Relaxed point defects in SiAl4Ti5 (P4/m)

Each is one defect in a periodic cell, named by the atoms that it adds and removes. Nearby atoms may have rearranged, and its site needn't be the most stable one. Unless it was free, the lattice is the bulk crystal's, which may come from another functional.

One Ti vacancy (Al24Si6Ti29, net moment 1.7 μB), relaxed in r2SCAN:
59
Lattice="6.2421 -6.2421 4.0094 -6.2421 -6.2421 -4.0094 6.2421 0 -8.0187" pbc="T T T"
Ti 3.093 -9.328 -10.027
Ti 1.752 -6.75 -10.024
Al 5.015 -9.982 -8.019
Al 1.241 -8.736 -8.013
Al 3.727 -7.49 -8.024
Si -0.008 -6.279 -7.981
Al 2.476 -4.995 -8.016
Al 4.985 -3.759 -8.023
Ti 4.526 -11.849 -6.016
Ti 3.138 -9.368 -6.024
Ti 9.325 -9.382 -6.013
Ti -0.618 -8.106 -6.001
Ti 5.665 -8.124 -6.012
Ti 1.837 -6.838 -6.015
Ti 8.095 -6.843 -6.001
Ti 4.412 -5.664 -6.011
Ti -1.828 -5.639 -6.03
Ti 0.608 -4.39 -5.956
Ti 6.845 -4.403 -6.014
Ti 3.106 -3.142 -6.037
Ti 5.631 -1.864 -6.021
Al 2.54 -11.228 -4.018
Al 5.023 -9.988 -4.012
Al 1.259 -8.736 -4.013
Al 7.494 -8.734 -4.004
Al -2.521 -7.473 -4.004
Al 3.752 -7.508 -4.007
Al 9.993 -7.489 -4.01
Si -0.014 -6.249 -4.003
Si 6.265 -6.245 -3.995
Al -3.768 -4.99 -4.012
Al 2.514 -4.995 -4.009
Al 8.765 -4.981 -4.003
Al -1.27 -3.751 -4.008
Al 4.993 -3.748 -4.008
Al 1.255 -2.49 -4.012
Al 3.756 -1.252 -4.013
Ti 0.608 -10.632 -2.064
Ti 3.105 -9.368 -1.979
Ti -0.6 -8.101 -1.99
Ti 5.65 -8.096 -2.014
Ti 1.855 -6.839 -2.015
Ti 8.131 -6.83 -1.998
Ti -1.878 -5.645 -1.997
Ti 4.399 -5.636 -2.011
Ti 0.602 -4.4 -2.026
Ti 6.849 -4.396 -1.981
Ti 3.111 -3.121 -1.992
Ti -0.624 -1.866 -2.016
Ti 1.841 -0.595 -2.011
Al 1.247 -8.736 0.004
Al 3.738 -7.487 0
Si 6.242 -6.25 -0.004
Si 0.007 -6.245 -0.008
Al 2.496 -4.991 0.002
Al 4.975 -3.736 0.004
Al 1.231 -2.491 -0.007
Si -0.012 -0.037 -0.044
Ti 4.41 -5.621 2.016

One Al vacancy (Al23Si6Ti30, net moment 3.1 μB), relaxed in r2SCAN:
59
Lattice="6.2421 -6.2421 4.0094 -6.2421 -6.2421 -4.0094 6.2421 0 -8.0187" pbc="T T T"
Ti 1.861 -6.856 -10.013
Si 6.151 -12.448 -7.966
Al 4.961 -10.002 -8.003
Al 1.248 -8.75 -8.017
Al 3.746 -7.484 -8.02
Si 0.005 -6.255 -8.017
Al 2.513 -4.98 -8.036
Al 4.988 -3.721 -8.042
Ti 6.833 -10.653 -6.031
Ti 3.108 -9.356 -5.994
Ti -0.572 -8.122 -6.016
Ti 5.622 -8.079 -6.025
Ti 1.862 -6.838 -6.001
Ti 8.07 -6.839 -6.011
Ti -1.822 -5.675 -5.998
Ti 4.388 -5.623 -6
Ti 0.617 -4.389 -6.022
Ti 6.834 -4.393 -6.044
Ti 3.12 -3.099 -5.993
Ti 9.342 -3.119 -6.025
Ti 5.64 -1.844 -6.03
Ti 4.337 -11.877 -5.935
Ti -3.831 -5.122 -4.125
Al 4.987 -9.977 -3.999
Al 1.247 -8.755 -3.992
Al 7.496 -8.749 -4.026
Al -2.443 -7.518 -4.006
Al 3.74 -7.483 -4.001
Al 9.991 -7.478 -4.023
Si 0.022 -6.255 -4.012
Si 6.232 -6.229 -4.011
Al 2.489 -4.965 -4.009
Al 8.728 -4.984 -4.01
Al -1.271 -3.74 -4.031
Al 5 -3.736 -4.007
Al 1.238 -2.473 -4.014
Al 3.752 -1.254 -3.993
Al 2.473 -11.282 -3.931
Ti 8.091 -6.851 -2.051
Ti -1.857 -5.649 -2.074
Ti 0.551 -10.737 -1.996
Ti 3.108 -9.341 -1.981
Ti -0.597 -8.123 -1.987
Ti 5.648 -8.06 -2.004
Ti 1.828 -6.823 -2.02
Ti 4.367 -5.603 -2.016
Ti 6.862 -4.427 -1.962
Ti 0.598 -4.348 -2.011
Ti 3.096 -3.064 -2.021
Ti -0.528 -1.732 -2.018
Al 1.251 -8.778 -0.01
Al 3.732 -7.474 -0.021
Si -0.015 -6.236 -0.016
Si 6.187 -6.226 -0.037
Al 2.472 -4.966 -0.023
Al 4.975 -3.735 -0.013
Al 1.255 -2.44 -0.021
Ti 3.129 -9.367 1.938
Ti 4.336 -5.618 1.957

One Si vacancy (Al24Si5Ti30, net moment 0.4 μB), relaxed in r2SCAN:
59
Lattice="6.2421 -6.2421 4.0094 -6.2421 -6.2421 -4.0094 6.2421 0 -8.0187" pbc="T T T"
Ti 1.876 -6.853 -10.003
Si 0.006 -6.245 -8.057
Al 4.988 -9.985 -8.023
Al 1.25 -8.755 -8.022
Al 3.752 -7.51 -8.019
Al 2.5 -4.982 -8.023
Al 4.997 -3.729 -8.014
Ti 1.849 -6.847 -6.052
Ti 8.079 -6.847 -6.051
Ti -1.833 -5.634 -6.059
Ti 4.373 -11.87 -5.997
Ti 6.858 -10.606 -6.004
Ti 3.117 -9.357 -6.007
Ti -0.603 -8.086 -6.028
Ti 5.639 -8.081 -6.016
Ti 4.395 -5.637 -6.044
Ti 0.603 -4.398 -6.035
Ti 6.847 -4.401 -6.006
Ti 3.115 -3.131 -6.003
Ti 5.629 -1.875 -6.002
Al 2.497 -11.225 -4.003
Al 4.994 -9.966 -4.015
Al 1.253 -8.722 -4.015
Al 7.501 -8.718 -4.004
Al -2.498 -7.475 -4.013
Al 3.744 -7.477 -4.009
Al 9.975 -7.486 -4.006
Si 0.004 -6.243 -4.013
Si 6.238 -6.241 -4.006
Al -3.733 -4.999 -4.013
Al 2.498 -5.007 -4.009
Al 8.74 -5.009 -4.006
Al -1.259 -3.766 -4.014
Al 4.989 -3.762 -4.004
Al 1.248 -2.518 -4.003
Al 3.745 -1.259 -4.016
Ti 0.613 -10.61 -2.017
Ti 3.127 -9.353 -2.016
Ti -0.605 -8.083 -2.013
Ti 5.639 -8.086 -1.984
Ti 8.075 -6.851 -1.96
Ti 1.847 -6.847 -1.975
Ti -1.837 -5.637 -1.968
Ti 4.393 -5.637 -1.967
Ti 0.603 -4.403 -2.003
Ti 6.845 -4.398 -1.99
Ti -3.121 -3.121 -2.005
Ti 3.125 -3.127 -2.012
Ti -0.616 -1.878 -2.015
Ti 1.869 -0.614 -2.022
Al 1.245 -8.755 -0.004
Al 3.742 -7.502 0.005
Si 0 -6.242 0
Si 6.236 -6.239 0.039
Al 2.49 -4.974 0
Al 4.992 -3.729 0.004
Al 1.255 -2.499 0.005
Ti 4.366 -5.631 1.984
Ti 3.121 -3.121 2.005
